Relaxed surfaces of Zn3Al2Te6 (C2)

Miller indices refer to the conventional cell with roughly a = 13.7 Å, b = 6.0 Å, c = 8.5 Å, beta = 110.2°. A slab's termination, or an adsorbate's site, needn't be the most stable one. Unless it was free, the lattice is the bulk crystal's, which may come from another functional.

A (20-1) slab (4 Al, 12 Te and 6 Zn atoms), relaxed in r2SCAN:
22
Lattice="6.035 0 0 3.0175 8.9912 0 0 0 26.4379" pbc="T T F"
Te 4.841 1.202 8.545
Te 7.466 4.741 8.538
Zn 3.173 3.012 8.622
Te 4.637 7.477 8.564
Zn 6.105 3 10.144
Al 6.185 8.821 10.144
Al 3.138 6.078 10.165
Te 1.678 1.461 11.681
Te 4.659 4.553 11.696
Te 7.561 7.355 11.835
Zn 3.159 3.052 13.221
Zn 3.159 8.887 13.217
Te 7.561 4.584 14.603
Te 4.659 7.386 14.742
Te 4.695 1.487 14.757
Al 6.185 3.118 16.294
Al 3.138 5.861 16.273
Zn 6.105 8.939 16.294
Zn 3.173 8.928 17.816
Te 1.824 1.746 17.893
Te 4.637 4.462 17.874
Te 7.466 7.198 17.9

A (20-1) slab (4 Al, 12 Te and 6 Zn atoms), relaxed in r2SCAN with the first 8 atoms held:
22
Lattice="6.035 0 0 3.0175 8.9912 0 0 0 26.5552" pbc="T T F"
Zn 5.983 2.985 11.706
Al 3.189 5.994 11.731
Al 6.207 8.967 11.68
Te 1.626 1.483 13.236
Te 4.722 4.606 13.32
Te 7.587 7.386 13.284
Zn 3.162 3.061 14.742
Zn 3.162 8.878 14.775
Te 4.704 4.476 6.895
Zn 3.617 3.323 8.821
Zn 5.751 5.631 8.833
Te 4.73 1.333 10.059
Te 4.568 7.586 10.112
Te 1.652 4.469 10.197
Te 4.822 7.419 16.173
Te 4.702 1.525 16.316
Te 1.594 4.548 16.29
Al 3.663 5.539 17.51
Zn 2.656 0.429 17.65
Al 6.273 2.978 18.059
Te 4.832 4.598 19.509
Te 1.489 1.414 19.621

A (10-2) slab (10 Al, 30 Te and 15 Zn atoms), relaxed in r2SCAN:
55
Lattice="6.035 0 0 0 25.7199 0 0 0 23.1033" pbc="T T F"
Te 4.397 0.017 6.629
Te 4.601 8.599 7.074
Te 4.693 12.902 7.091
Te 4.673 17.217 7.062
Te 4.676 4.261 7.186
Te 4.732 21.482 7.167
Zn 3.437 23.691 7.737
Al 3.512 2.084 7.757
Al 3.546 10.696 7.842
Zn 3.491 15.077 7.798
Zn 3.419 19.34 7.87
Te 1.66 6.393 9.206
Al 0.095 4.309 9.323
Zn 5.957 8.345 9.278
Zn 5.986 17.248 9.346
Te 1.46 1.987 9.384
Zn 6.001 12.851 9.434
Al 0.092 21.462 9.402
Te 1.46 23.727 9.427
Te 1.511 10.668 9.457
Te 1.516 15.045 9.455
Te 1.553 19.31 9.61
Te 4.63 25.657 11.424
Zn 3.073 2.074 11.469
Te 4.585 4.259 11.537
Te 4.51 21.327 11.521
Al 3.094 23.551 11.492
Zn 2.838 6.391 11.552
Te 4.585 8.522 11.566
Zn 3.073 10.708 11.635
Al 3.094 14.95 11.611
Te 4.51 17.174 11.582
Te 4.63 12.844 11.679
Te 1.553 19.191 13.493
Te 1.511 2.113 13.647
Te 1.516 23.456 13.648
Te 1.46 10.795 13.72
Te 1.46 14.774 13.676
Al 0.092 17.039 13.701
Zn 6.001 25.65 13.67
Zn 5.957 4.437 13.826
Al 0.095 8.472 13.78
Zn 5.986 21.253 13.757
Te 1.66 6.388 13.897
Zn 3.419 19.161 15.234
Al 3.546 2.085 15.261
Al 3.512 10.698 15.346
Zn 3.491 23.424 15.305
Zn 3.437 14.811 15.366
Te 4.676 8.52 15.917
Te 4.732 17.019 15.936
Te 4.601 4.182 16.029
Te 4.673 21.284 16.041
Te 4.693 25.6 16.012
Te 4.397 12.764 16.474

A (21-1) slab (10 Al, 30 Te and 15 Zn atoms), relaxed in r2SCAN with the first 11 atoms held:
55
Lattice="10.4563 0 0 0.19 14.7638 0 0 0 23.0823" pbc="T T F"
Zn 10.423 3.612 11.422
Te 4.326 1.283 11.453
Te 0.971 6.14 11.541
Te 4.481 8.603 11.545
Te 8.171 11.024 11.537
Te 1.04 13.399 11.526
Zn 6.978 1.31 11.55
Zn 3.638 6.072 11.574
Al 7.152 8.624 11.563
Al 3.686 13.544 11.599
Te 7.828 3.782 11.66
Te 4.518 1.119 6.466
Te 4.503 8.64 7.008
Te 8.037 11.109 7.03
Te 0.895 6.215 7.137
Te 7.782 3.856 7.158
Te 1.057 13.66 7.201
Zn 6.689 1.498 7.635
Zn 3.675 13.976 7.67
Al 3.371 6.584 7.825
Zn 10.254 3.965 7.871
Al 10.365 11.389 7.86
Zn 3.646 9.744 9.178
Te 7.843 7.499 9.267
Zn 10.482 7.45 9.342
Zn 7.283 12.097 9.298
Al 0.059 0.077 9.444
Te 1.166 2.438 9.385
Te 4.382 4.752 9.372
Al 7.057 4.983 9.435
Te 4.599 12.283 9.421
Te 8.052 14.732 9.432
Te 1.034 9.873 9.578
Te 0.979 9.827 13.54
Te 0.937 2.385 13.649
Zn 6.968 12.193 13.582
Te 4.621 4.843 13.675
Te 7.88 7.158 13.657
Al 10.513 7.383 13.731
Te 8.065 14.743 13.668
Al 3.614 2.415 13.762
Zn 3.673 9.894 13.795
Zn 0.314 14.6 13.812
Te 4.388 12.418 13.853
Zn 3.332 6.428 15.219
Zn 6.821 8.889 15.255
Al 10.294 11.391 15.254
Al 6.837 1.638 15.415
Zn 10.26 3.881 15.431
Te 4.376 1.292 15.956
Te 0.832 6.233 15.958
Te 4.378 8.652 16.015
Te 7.833 11.147 15.964
Te 1.005 13.452 16.018
Te 8.065 3.47 16.598

A (11-1) slab (6 Al, 18 Te and 9 Zn atoms), relaxed in r2SCAN with the first 11 atoms held:
33
Lattice="7.4507 0 0 2.4243 9.169 0 0 0 28.1469" pbc="T T F"
Te 8.645 5.63 11.98
Zn 7.428 8.005 11.989
Al 1.199 0.756 12.817
Te 4.919 7.59 12.793
Te 6.164 0.557 13.58
Te 2.595 2.392 14.35
Al 8.675 4.658 14.467
Te 6.161 4.226 15.151
Zn 4.892 6.555 15.252
Zn 8.743 8.51 15.887
Te 2.468 6.195 16.167
Te 3.563 2.748 7.022
Te 7.377 4.836 7.817
Zn 2.575 4.922 7.796
Al 6.161 6.926 8.629
Te 3.603 7.128 8.693
Al 3.647 2.071 9.474
Te 7.519 8.938 9.482
Te 1.169 1.584 10.322
Zn 7.329 3.904 10.335
Zn 3.713 5.884 11.073
Te 4.9 3.564 11.272
Zn 2.575 1.451 16.811
Te 6.215 8.24 16.883
Te 7.492 1.084 17.613
Al 6.25 3.509 17.695
Te 3.675 3.279 18.41
Te 7.543 4.87 19.418
Al 6.185 7.075 19.351
Zn 2.387 8.67 19.691
Zn 4.439 1.397 19.797
Te 3.894 6.853 20.441
Te 7.615 8.621 21.084
